Relaxed structures: P4/nmm BiOCl(001) on P21/c ZnAs2(100)

4 cells of BiOCl(001) on 1 of ZnAs2(100), with [010] along [010]; the film is strained by +2.5% and −1.7% in the plane and −0.2% along its normal. The learned potential PET-MAD placed the film on the substrate, for up to three pairs of terminations. DFT then relaxed up to 6 Å on each side of the interface, with the rest of the substrate held and the rest of the film rigid, and the same atoms of each slab alone.

The interface (48 As, 24 Bi, 24 Cl, 24 O and 24 Zn atoms), relaxed in r2SCAN+rVV10:
144
Lattice="7.6511 0 0 0 7.9776 0 0 0 60.48" pbc="T T F"
As 4.222 0.972 6.537
As 7.254 4.96 6.538
Zn 6.577 0.993 7.084
Zn 4.898 4.982 7.087
As 3.851 2.945 7.961
As 7.585 3.022 8.016
As 7.62 6.935 7.961
As 3.891 7.013 8.019
Zn 1.919 2.98 9.426
Zn 1.904 6.97 9.424
As 5.689 3 9.577
As 5.787 6.988 9.582
As 1.873 0.986 10.761
As 1.952 4.976 10.761
Zn 5.753 1.008 10.928
Zn 5.724 4.994 10.929
As 3.74 1.01 12.321
As 0.085 4.999 12.321
As 0.058 0.979 12.362
As 3.768 4.968 12.362
As 0.574 2.997 13.651
Zn 3.054 2.981 13.682
Zn 0.772 6.97 13.682
As 3.251 6.986 13.651
As 4.4 2.976 15.717
Zn 6.88 2.992 15.686
Zn 4.597 6.981 15.686
As 7.077 6.965 15.717
As 3.911 0.975 17.047
As 7.593 1.005 17.006
As 3.883 4.994 17.006
As 7.566 4.963 17.047
Zn 1.908 0.994 18.469
Zn 1.917 4.983 18.469
As 5.774 0.993 18.597
As 5.702 4.982 18.597
As 1.877 2.989 19.814
As 1.949 6.978 19.814
Zn 5.743 2.989 19.942
Zn 5.734 6.977 19.942
As 0.058 2.977 21.405
As 3.74 3.008 21.364
As 0.085 6.996 21.364
As 3.768 6.966 21.405
Zn 0.772 0.99 22.726
As 3.251 1.006 22.695
As 0.574 4.995 22.695
Zn 3.054 4.979 22.726
Zn 4.597 1.001 24.729
Zn 6.88 4.99 24.729
As 7.077 0.985 24.76
As 4.4 4.974 24.76
As 7.593 3.003 26.05
As 3.883 6.992 26.05
As 3.911 2.972 26.091
As 7.566 6.961 26.091
Zn 1.904 2.981 27.517
Zn 1.922 6.97 27.517
As 5.776 2.995 27.636
As 5.701 6.984 27.636
As 1.965 0.988 28.878
As 1.861 4.977 28.878
Zn 5.734 1.002 28.97
Zn 5.744 4.991 28.97
As 0.057 0.959 30.415
As 3.77 4.948 30.415
As 3.815 1.039 30.478
As 0.012 5.028 30.478
Zn 1.018 2.99 31.381
Zn 2.809 6.979 31.381
As 3.395 3.012 31.861
As 0.432 7.001 31.861
Cl 5.751 1.034 34.093
Cl 5.747 5.019 34.094
Cl 1.92 1.028 34.152
Cl 1.927 5.022 34.152
Bi 3.85 3.026 35.427
Bi 0 7.015 35.427
Bi 0 3.025 35.498
Bi 3.849 7.014 35.498
O 0.005 1.036 36.691
O 3.845 1.026 36.69
O 1.923 3.025 36.728
O 5.751 3.025 36.736
O 0.006 5.015 36.691
O 3.845 5.025 36.691
O 1.925 7.014 36.728
O 5.749 7.014 36.736
Bi 1.925 1.031 37.947
Bi 1.925 5.019 37.948
Bi 5.75 1.03 37.965
Bi 5.751 5.02 37.964
Cl 0.012 3.025 39.288
Cl 3.838 3.025 39.288
Cl 0.012 7.014 39.288
Cl 3.838 7.014 39.288
Cl 1.925 1.03 41.461
Cl 5.751 1.03 41.461
Cl 1.925 5.019 41.461
Cl 5.751 5.019 41.461
Bi 0.013 3.026 42.789
Bi 3.838 3.026 42.789
Bi 0.013 7.014 42.789
Bi 3.838 7.014 42.789
O 0.013 1.03 44.025
O 3.839 1.03 44.025
O 0.013 5.019 44.025
O 3.839 5.019 44.025
O 1.925 3.026 44.062
O 5.75 3.026 44.062
O 1.925 7.014 44.062
O 5.75 7.014 44.062
Bi 1.925 1.031 45.298
Bi 5.751 1.031 45.298
Bi 1.925 5.019 45.298
Bi 5.751 5.019 45.298
Cl 0.012 3.025 46.625
Cl 3.838 3.025 46.625
Cl 0.012 7.014 46.625
Cl 3.838 7.014 46.625
Cl 1.925 1.03 48.799
Cl 5.751 1.03 48.799
Cl 1.925 5.019 48.799
Cl 5.751 5.019 48.799
Bi 0.01 3.03 50.128
Bi 3.836 3.03 50.128
Bi 0.01 7.019 50.128
Bi 3.836 7.019 50.128
O 0.011 1.032 51.351
O 3.836 1.032 51.351
O 1.924 3.03 51.395
O 5.749 3.03 51.395
O 0.011 5.021 51.351
O 3.836 5.021 51.351
O 1.924 7.018 51.395
O 5.749 7.018 51.395
Bi 1.92 1.03 52.62
Bi 5.746 1.03 52.62
Bi 1.92 5.019 52.62
Bi 5.746 5.019 52.62
Cl 0.011 3.032 53.992
Cl 3.837 3.032 53.992
Cl 0.011 7.02 53.992
Cl 3.837 7.02 53.992

The strained slab of P4/nmm BiOCl(001) alone (24 Bi, 24 Cl and 24 O atoms), relaxed in r2SCAN+rVV10:
72
Lattice="7.6511 0 0 0 7.9776 0 0 0 33.6" pbc="T T F"
Cl 1.93 1.03 6.85
Cl 5.756 1.03 6.85
Cl 1.93 5.018 6.85
Cl 5.756 5.018 6.85
Bi 0.015 3.019 8.22
Bi 3.84 3.019 8.22
Bi 0.015 7.008 8.22
Bi 3.84 7.008 8.22
O 0.016 1.028 9.448
O 3.842 1.028 9.448
O 0.016 5.017 9.448
O 3.842 5.017 9.448
O 1.93 3.021 9.489
O 5.755 3.021 9.489
O 1.93 7.01 9.489
O 5.755 7.01 9.489
Bi 1.929 1.03 10.714
Bi 5.755 1.03 10.714
Bi 1.929 5.019 10.714
Bi 5.755 5.019 10.714
Cl 0.018 3.018 12.046
Cl 3.844 3.018 12.046
Cl 0.018 7.007 12.046
Cl 3.844 7.007 12.046
Cl 1.931 1.023 14.22
Cl 5.757 1.023 14.22
Cl 1.931 5.012 14.22
Cl 5.757 5.012 14.22
Bi 0.019 3.018 15.547
Bi 3.844 3.018 15.547
Bi 0.019 7.007 15.547
Bi 3.844 7.007 15.547
O 0.019 1.023 16.783
O 3.844 1.023 16.783
O 1.931 3.018 16.82
O 5.756 3.018 16.82
O 0.019 5.011 16.783
O 3.844 5.011 16.783
O 1.931 7.007 16.82
O 5.756 7.007 16.82
Bi 1.931 1.024 18.056
Bi 5.757 1.024 18.056
Bi 1.931 5.012 18.056
Bi 5.757 5.012 18.056
Cl 0.018 3.018 19.383
Cl 3.844 3.018 19.383
Cl 0.018 7.007 19.383
Cl 3.844 7.007 19.383
Cl 1.931 1.023 21.557
Cl 5.757 1.023 21.557
Cl 1.931 5.012 21.557
Cl 5.757 5.012 21.557
Bi 0.016 3.023 22.886
Bi 3.842 3.023 22.886
Bi 0.016 7.012 22.886
Bi 3.842 7.012 22.886
O 0.017 1.025 24.109
O 3.842 1.025 24.109
O 0.017 5.014 24.109
O 3.842 5.014 24.109
O 1.93 3.022 24.153
O 5.755 3.022 24.153
O 1.93 7.011 24.153
O 5.755 7.011 24.153
Bi 1.926 1.023 25.378
Bi 5.752 1.023 25.378
Bi 1.926 5.011 25.378
Bi 5.752 5.011 25.378
Cl 0.017 3.025 26.75
Cl 3.843 3.025 26.75
Cl 0.017 7.013 26.75
Cl 3.843 7.013 26.75
